Relaxed structures: Fdd2 Ba3P4(010) on R-3m KErS2(0001)

3 cells of Ba3P4(010) on 10 of KErS2(0001), with [101] along [1-210]; the film is strained by +3.3% and −3.4% in the plane and +0.2% along its normal. The learned potential PET-MAD placed the film on the substrate, for up to three pairs of terminations. DFT then relaxed up to 6 Å on each side of the interface, with the rest of the substrate held and the rest of the film rigid, and the same atoms of each slab alone.

The interface (45 Ba, 30 Er, 30 K, 60 P and 60 S atoms), relaxed in r2SCAN+rVV10:
225
Lattice="-7.9591 0 0 1.9898 -17.2319 0 0 0 57.6" pbc="T T F"
K -4.003 -13.8 6.724
K -5.992 -10.354 6.724
K -0.023 -6.907 6.724
K -2.013 -3.461 6.724
K -4.003 -0.015 6.724
S -5.969 -14.932 8.615
S -1.993 -14.935 8.583
S -3.983 -11.489 8.583
S 0.001 -11.486 8.615
S -5.973 -8.043 8.583
S -1.989 -8.04 8.615
S -3.979 -4.593 8.615
S -0.004 -4.596 8.583
S -5.969 -1.147 8.615
S -1.993 -1.15 8.583
Er -3.999 -16.094 10.118
Er 0.013 -16.078 10.08
Er -5.989 -12.648 10.118
Er -1.976 -12.631 10.08
Er -3.966 -9.185 10.08
Er -0.019 -9.201 10.118
Er -2.009 -5.755 10.118
Er -5.956 -5.739 10.08
Er -3.999 -2.308 10.118
Er 0.013 -2.292 10.08
S -1.977 -17.223 11.606
S -3.967 -13.776 11.606
S -0.014 -13.792 11.608
S -5.957 -10.33 11.606
S -2.004 -10.346 11.608
S -3.993 -6.9 11.608
S 0.013 -6.884 11.606
S -5.983 -3.453 11.608
S -1.977 -3.437 11.606
S -0.014 -0.007 11.608
K -5.969 -14.934 13.745
K -1.99 -14.934 13.745
K -3.979 -11.488 13.745
K 0 -11.488 13.745
K -5.969 -8.041 13.745
K -1.99 -8.041 13.745
K -3.979 -4.595 13.745
K 0 -4.595 13.745
K -5.969 -1.149 13.745
K -1.99 -1.149 13.745
S -3.979 -16.083 15.909
S 0 -16.083 15.909
S -5.969 -12.637 15.909
S -1.99 -12.637 15.909
S -3.979 -9.19 15.909
S 0 -9.19 15.909
S -5.969 -5.744 15.909
S -1.99 -5.744 15.909
S -3.979 -2.298 15.909
S 0 -2.298 15.909
Er -3.979 -13.785 17.378
Er 0 -13.785 17.378
Er -5.969 -10.339 17.378
Er -1.99 -10.339 17.378
Er -3.979 -6.893 17.378
Er 0 -6.893 17.378
Er -5.969 -3.446 17.378
Er -1.99 -3.446 17.378
Er -3.98 0 17.378
Er 0 0 17.378
S -5.969 -14.934 18.846
S -1.99 -14.934 18.846
S -3.979 -11.488 18.846
S 0 -11.488 18.846
S -5.969 -8.041 18.846
S -1.99 -8.041 18.846
S -3.979 -4.595 18.846
S 0 -4.595 18.846
S -5.969 -1.149 18.846
S -1.99 -1.149 18.846
K -3.979 -16.083 21.01
K 0 -16.083 21.01
K -5.969 -12.637 21.01
K -1.99 -12.637 21.01
K -3.979 -9.19 21.01
K 0 -9.19 21.01
K -5.969 -5.744 21.01
K -1.99 -5.744 21.01
K -3.979 -2.298 21.01
K 0 -2.298 21.01
S -3.966 -6.927 23.146
S 1.987 -17.222 23.184
S -4.02 -13.758 23.195
S 0.003 -13.769 23.199
S -5.981 -10.353 23.221
S -2.003 -10.346 23.21
S 0.004 -6.881 23.219
S -5.978 -3.443 23.178
S -1.928 -3.45 23.177
S -3.969 -0.014 23.166
Er -2.006 -14.955 24.611
Er -3.935 -4.609 24.56
Er -5.974 -1.156 24.642
Er -6.002 -14.962 24.654
Er -3.978 -11.459 24.675
Er -0.038 -11.471 24.677
Er -5.951 -8.026 24.657
Er -1.99 -8.03 24.685
Er 0.022 -4.584 24.726
Er -1.966 -1.157 24.669
S -3.946 -2.326 26.043
S -3.996 -16.02 26.059
S -2.028 -12.682 26.111
S -0.003 -9.2 26.132
S -2.028 -5.775 26.147
S -5.842 -5.706 26.086
S -0.053 -16.128 26.182
S -5.98 -12.636 26.201
S -3.989 -9.156 26.18
S 0.031 -2.275 26.158
K 0.29 -6.85 27.985
K -0.08 -13.797 28.148
K -4.471 -0.305 28.105
Ba -3.989 -13.7 28.326
K -5.993 -10.275 28.255
K -4.006 -4.257 28.303
Ba -3.109 -7.71 29.044
Ba -0.893 -1.655 29.119
P -2.987 -10.937 29.704
P -4.852 -16.505 29.84
P -1.151 -5.001 29.865
P -6.319 -7.662 30.849
P -4.14 -1.926 30.934
P -2.482 -12.575 31.127
P -0.54 -6.783 31.062
P -6.283 -1.054 31.055
P -0.285 -13.306 31.232
Ba -0.541 -10.06 31.423
Ba -6.511 -4.304 31.41
Ba -2.384 -15.793 31.6
P -4.64 -6.826 32.048
P -2.542 -1.089 32.265
Ba 1.574 -15.686 32.516
Ba -4.446 -10.127 32.501
P 1.21 -12.392 32.605
Ba -2.529 -4.362 32.582
Ba 0.676 -7.225 34.114
Ba -5.299 -1.471 34.149
Ba -1.427 -12.898 34.258
P -1.76 -9.571 34.346
P 0.256 -3.883 34.332
P -3.723 -15.358 34.369
P -5.303 -16.239 35.608
P -3.313 -10.495 35.608
P -1.324 -4.751 35.608
P 0.509 -15.366 35.731
Ba -5.295 -12.979 35.697
P -5.461 -9.623 35.731
Ba -3.306 -7.235 35.697
P -3.471 -3.879 35.731
Ba -1.316 -1.491 35.697
P -0.031 -13.677 37.082
P -6 -7.933 37.082
P -4.011 -2.189 37.082
Ba -2.362 -15.956 37.189
Ba -0.372 -10.212 37.189
Ba -6.341 -4.468 37.189
Ba 1.614 -15.958 38.759
Ba -4.355 -10.214 38.759
Ba -2.365 -4.47 38.759
P -4.01 -13.678 38.863
P -2.02 -7.934 38.863
P -0.03 -2.19 38.863
P -3.471 -15.37 40.21
P -1.481 -9.626 40.21
P -7.45 -3.882 40.21
P -1.322 -16.232 40.34
Ba -1.316 -12.977 40.252
P 0.668 -10.488 40.34
Ba 0.674 -7.233 40.252
P -5.302 -4.744 40.34
Ba -5.295 -1.49 40.252
P 0.238 -15.377 41.647
P -5.732 -9.633 41.647
P -3.742 -3.889 41.647
Ba -5.453 -12.971 41.722
Ba -3.463 -7.228 41.722
Ba -1.474 -1.484 41.722
Ba -2.474 -15.844 43.35
P -2.75 -12.507 43.432
Ba -0.484 -10.1 43.35
P -0.76 -6.763 43.432
Ba -6.453 -4.356 43.35
P -6.73 -1.019 43.432
P -4.308 -13.367 44.737
P -2.319 -7.623 44.737
P -0.329 -1.879 44.737
Ba 1.669 -15.851 44.826
Ba -4.301 -10.107 44.826
Ba -2.311 -4.363 44.826
P -6.455 -12.495 44.86
P -4.466 -6.751 44.86
P -2.476 -1.007 44.86
P -1.02 -16.562 46.221
P 0.97 -10.819 46.221
P -4.999 -5.075 46.221
Ba -1.383 -13.086 46.354
Ba 0.606 -7.342 46.354
Ba -5.363 -1.598 46.354
Ba -5.33 -13.179 47.879
Ba -3.34 -7.435 47.879
Ba -1.351 -1.691 47.879
P -5.05 -16.608 48.104
P -3.06 -10.864 48.104
P -1.07 -5.12 48.104
Ba -2.198 -15.964 49.183
Ba -0.208 -10.22 49.183
Ba -6.177 -4.476 49.183
P -0.311 -13.373 49.478
P -2.47 -12.547 49.518
P -6.28 -7.629 49.478
P -0.481 -6.803 49.518
P -4.29 -1.885 49.478
P -6.45 -1.059 49.518
Ba 1.432 -15.941 50.838
P 1.283 -12.57 50.768
Ba -4.538 -10.197 50.838
P -4.687 -6.827 50.768
Ba -2.548 -4.453 50.838
P -2.697 -1.083 50.768

The strained slab of Fdd2 Ba3P4(010) alone (45 Ba and 60 P atoms), relaxed in r2SCAN+rVV10:
105
Lattice="-7.9591 0 0 1.9898 -17.2319 0 0 0 34.56" pbc="T T F"
Ba -5.262 -13.262 6.644
Ba -3.272 -7.518 6.644
Ba -1.282 -1.774 6.644
P -5.106 -16.58 6.8
P -3.117 -10.836 6.8
P -1.127 -5.092 6.8
P -0.339 -13.378 8.075
P -6.308 -7.634 8.075
P -4.318 -1.89 8.074
P -2.485 -12.485 8.158
P -0.495 -6.741 8.158
P -6.464 -0.997 8.157
Ba -2.458 -15.825 8.298
Ba -0.469 -10.081 8.298
Ba -6.438 -4.337 8.299
P 1.261 -12.529 9.404
P -4.708 -6.786 9.404
P -2.718 -1.042 9.404
Ba 1.484 -15.842 9.635
Ba -4.485 -10.098 9.635
Ba -2.495 -4.354 9.635
Ba -1.39 -12.936 11.212
Ba 0.6 -7.192 11.212
Ba -5.369 -1.448 11.212
P -3.725 -15.343 11.353
P -1.735 -9.599 11.354
P 0.255 -3.855 11.354
P -5.289 -16.233 12.639
P -3.3 -10.489 12.639
P -1.31 -4.746 12.639
Ba -5.282 -12.973 12.728
Ba -3.292 -7.229 12.728
Ba -1.302 -1.485 12.728
P 0.523 -15.361 12.762
P -5.447 -9.617 12.762
P -3.457 -3.873 12.762
P -0.017 -13.672 14.113
P -5.987 -7.928 14.113
P -3.997 -2.184 14.113
Ba -2.348 -15.95 14.22
Ba -0.358 -10.206 14.22
Ba -6.327 -4.462 14.22
Ba 1.628 -15.952 15.79
Ba -4.341 -10.208 15.79
Ba -2.351 -4.464 15.79
P -3.996 -13.672 15.894
P -2.006 -7.928 15.894
P -0.016 -2.185 15.894
P -3.457 -15.365 17.241
P -1.467 -9.621 17.241
P -7.436 -3.877 17.241
Ba -1.302 -12.972 17.283
Ba 0.688 -7.228 17.283
Ba -5.281 -1.484 17.283
P -1.308 -16.226 17.371
P 0.682 -10.482 17.371
P -5.288 -4.738 17.371
P 0.251 -15.371 18.678
P -5.718 -9.627 18.678
P -3.728 -3.883 18.678
Ba -5.439 -12.966 18.753
Ba -3.449 -7.222 18.753
Ba -1.46 -1.478 18.753
Ba -2.46 -15.839 20.381
Ba -0.47 -10.095 20.381
Ba -6.439 -4.351 20.381
P -2.736 -12.501 20.463
P -0.747 -6.757 20.463
P -6.716 -1.013 20.463
P -4.294 -13.361 21.768
P -2.305 -7.618 21.768
P -0.315 -1.874 21.768
Ba 1.683 -15.845 21.857
P -6.442 -12.489 21.891
Ba -4.287 -10.101 21.857
P -4.452 -6.745 21.891
Ba -2.297 -4.357 21.857
P -2.462 -1.001 21.891
P -1.006 -16.557 23.252
P 0.984 -10.813 23.252
P -4.985 -5.069 23.252
Ba -1.37 -13.081 23.385
Ba 0.62 -7.337 23.385
Ba -5.349 -1.593 23.385
Ba -5.316 -13.173 24.91
Ba -3.326 -7.429 24.91
Ba -1.337 -1.685 24.91
P -5.036 -16.602 25.136
P -3.046 -10.858 25.136
P -1.056 -5.114 25.136
Ba -2.184 -15.958 26.214
Ba -0.194 -10.214 26.214
Ba -6.163 -4.47 26.214
P -0.297 -13.367 26.509
P -2.457 -12.542 26.549
P -6.266 -7.624 26.509
P -0.467 -6.798 26.549
P -4.276 -1.88 26.509
P -6.436 -1.054 26.549
P 1.296 -12.565 27.799
P -4.673 -6.821 27.799
P -2.683 -1.077 27.799
Ba 1.446 -15.935 27.869
Ba -4.524 -10.191 27.869
Ba -2.534 -4.447 27.869
